Relaxed structures: Pm-3m KMgF3(100) on Fm-3m LiF(100)

1 cell of KMgF3(100) on 2 of LiF(100), with [001] along [001]; the film is strained by +0.4% and +0.4% in the plane and +0.0% along its normal. The learned potential PET-MAD placed the film on the substrate, for up to three pairs of terminations. DFT then relaxed up to 6 Å on each side of the interface, with the rest of the substrate held and the rest of the film rigid, and the same atoms of each slab alone.

The interface (33 F, 5 K, 18 Li and 5 Mg atoms), relaxed in r2SCAN+rVV10:
61
Lattice="2.8046 2.8046 0 -2.8046 2.8046 0 0 0 50.4" pbc="T T F"
F -1.398 1.402 7.274
F -1.398 4.207 7.274
Li -2.803 2.803 7.357
Li 0.001 2.803 7.357
Li -1.398 1.404 9.29
F -2.802 2.804 9.301
F 0.003 2.804 9.301
Li -1.398 4.209 9.29
Li 0 0 11.29
F -1.402 1.402 11.29
F 1.402 1.402 11.29
Li 0 2.805 11.29
F 0 0 13.273
Li -1.402 1.402 13.273
Li 1.402 1.402 13.273
F 0 2.805 13.273
Li 0 0 15.256
F -1.402 1.402 15.256
F 1.402 1.402 15.256
Li 0 2.805 15.256
F 0 0 17.239
Li -1.402 1.402 17.239
Li 1.402 1.402 17.239
F 0 2.805 17.239
F -1.403 1.403 19.228
F 1.401 1.403 19.23
Li -0.002 2.805 19.231
Li 2.802 2.804 19.231
F -0.002 0.002 21.224
Li 1.4 1.404 21.189
F -0.002 2.807 21.224
Li 1.399 4.208 21.24
F -1.406 1.405 23.131
Li -0.005 2.805 23.242
Li 2.8 2.806 23.243
F 1.399 1.405 23.344
F -0.004 0.004 25.292
F -0.004 2.808 25.293
Mg 1.399 1.406 25.357
K -1.406 1.406 27.258
F 1.399 1.406 27.306
F -0.002 0.003 29.276
Mg 1.4 1.406 29.284
F -0.002 2.808 29.276
K -1.404 1.406 31.261
F 1.4 1.406 31.261
F -0.002 0.003 33.235
Mg 1.4 1.406 33.235
F -0.002 2.808 33.235
K -1.404 1.406 35.21
F 1.4 1.406 35.21
F -0.002 0.003 37.184
Mg 1.4 1.406 37.184
F -0.002 2.808 37.184
F 1.399 1.407 39.166
K 1.398 4.209 39.154
F -0.002 0.004 41.137
F -0.002 2.809 41.139
Mg 1.399 1.406 41.155
K -1.404 1.408 43.049
F 1.398 1.408 43.129

The strained slab of Pm-3m KMgF3(100) alone (15 F, 5 K and 5 Mg atoms), relaxed in r2SCAN+rVV10:
25
Lattice="2.8046 2.8046 0 -2.8046 2.8046 0 0 0 32" pbc="T T F"
F -0.004 0.007 7.068
F -0.003 2.809 7.065
Mg 1.401 1.408 7.178
K -1.404 1.41 9.055
F 1.399 1.407 9.113
F -0.003 0.004 11.083
Mg 1.399 1.407 11.091
F -0.003 2.808 11.082
K -1.404 1.406 13.067
F 1.401 1.406 13.067
F -0.002 0.004 15.041
Mg 1.401 1.406 15.041
F -0.002 2.808 15.041
K -1.404 1.406 17.016
F 1.401 1.406 17.016
F -0.002 0.004 18.991
Mg 1.401 1.406 18.991
F -0.002 2.808 18.991
F 1.399 1.408 20.972
K 1.398 4.209 20.96
F -0.002 0.004 22.943
F -0.002 2.81 22.945
Mg 1.399 1.407 22.961
K -1.403 1.409 24.855
F 1.398 1.409 24.935

The interface (33 F, 5 K, 18 Li and 5 Mg atoms), relaxed in r2SCAN+rVV10:
61
Lattice="2.8046 2.8046 0 -2.8046 2.8046 0 0 0 50.4" pbc="T T F"
F -1.398 1.402 7.115
F -1.398 4.207 7.115
Li -2.803 2.803 7.198
Li 0.001 2.803 7.198
Li -1.398 1.404 9.131
F -2.802 2.804 9.142
F 0.003 2.804 9.142
Li -1.398 4.209 9.131
Li 0 0 11.131
F -1.402 1.402 11.131
F 1.402 1.402 11.131
Li 0 2.805 11.131
F 0 0 13.114
Li -1.402 1.402 13.114
Li 1.402 1.402 13.114
F 0 2.805 13.114
Li 0 0 15.097
F -1.402 1.402 15.097
F 1.402 1.402 15.097
Li 0 2.805 15.097
F 0 0 17.081
Li -1.402 1.402 17.081
Li 1.402 1.402 17.081
F 0 2.805 17.081
F -1.403 1.403 19.072
F 1.402 1.403 19.072
Li -0.003 2.805 19.053
Li 2.802 2.805 19.086
F -0.001 2.806 21.037
F -0.001 0.002 21.069
Li -1.405 1.404 21.076
Li 1.401 1.403 21.076
Li 0.003 2.803 22.839
F -1.404 1.405 23.149
F 1.401 1.405 23.15
Li -0.002 0.002 23.447
F 2.796 2.812 25.418
K -0.011 2.816 25.509
F 1.391 1.412 27.417
Mg 2.794 2.814 27.393
F 1.391 4.216 27.416
K -0.012 2.814 29.396
F 2.793 2.814 29.384
F 1.391 1.412 31.365
Mg 2.793 2.814 31.365
F 1.391 4.216 31.365
K -0.011 2.814 33.339
F 2.793 2.814 33.339
F 1.391 1.412 35.314
Mg 2.793 2.814 35.314
F 1.391 4.216 35.314
K -0.011 2.814 37.289
F 2.793 2.814 37.289
Mg -0.01 0.01 39.264
F 1.389 1.412 39.272
F 1.39 4.215 39.272
F 2.793 2.815 41.241
K -0.013 2.815 41.297
Mg 2.792 2.815 43.176
F 1.387 1.413 43.282
F 1.389 4.217 43.286

The strained slab of Pm-3m KMgF3(100) alone (15 F, 5 K and 5 Mg atoms), relaxed in r2SCAN+rVV10:
25
Lattice="2.8046 2.8046 0 -2.8046 2.8046 0 0 0 32" pbc="T T F"
K -0.012 2.817 7.149
F 2.792 2.816 7.068
Mg 2.792 2.816 9.037
F 1.39 1.413 9.062
F 1.389 4.218 9.062
K -0.012 2.816 11.042
F 2.792 2.816 11.029
F 1.391 1.413 13.012
Mg 2.793 2.815 13.012
F 1.391 4.218 13.012
K -0.012 2.815 14.986
F 2.793 2.815 14.986
F 1.391 1.413 16.961
Mg 2.793 2.815 16.961
F 1.391 4.218 16.961
K -0.012 2.815 18.936
F 2.793 2.815 18.936
Mg -0.011 0.011 20.911
F 1.388 1.413 20.919
F 1.389 4.216 20.92
K -0.014 2.817 22.944
F 2.792 2.816 22.888
Mg 2.792 2.817 24.823
F 1.386 1.414 24.929
F 1.388 4.218 24.934
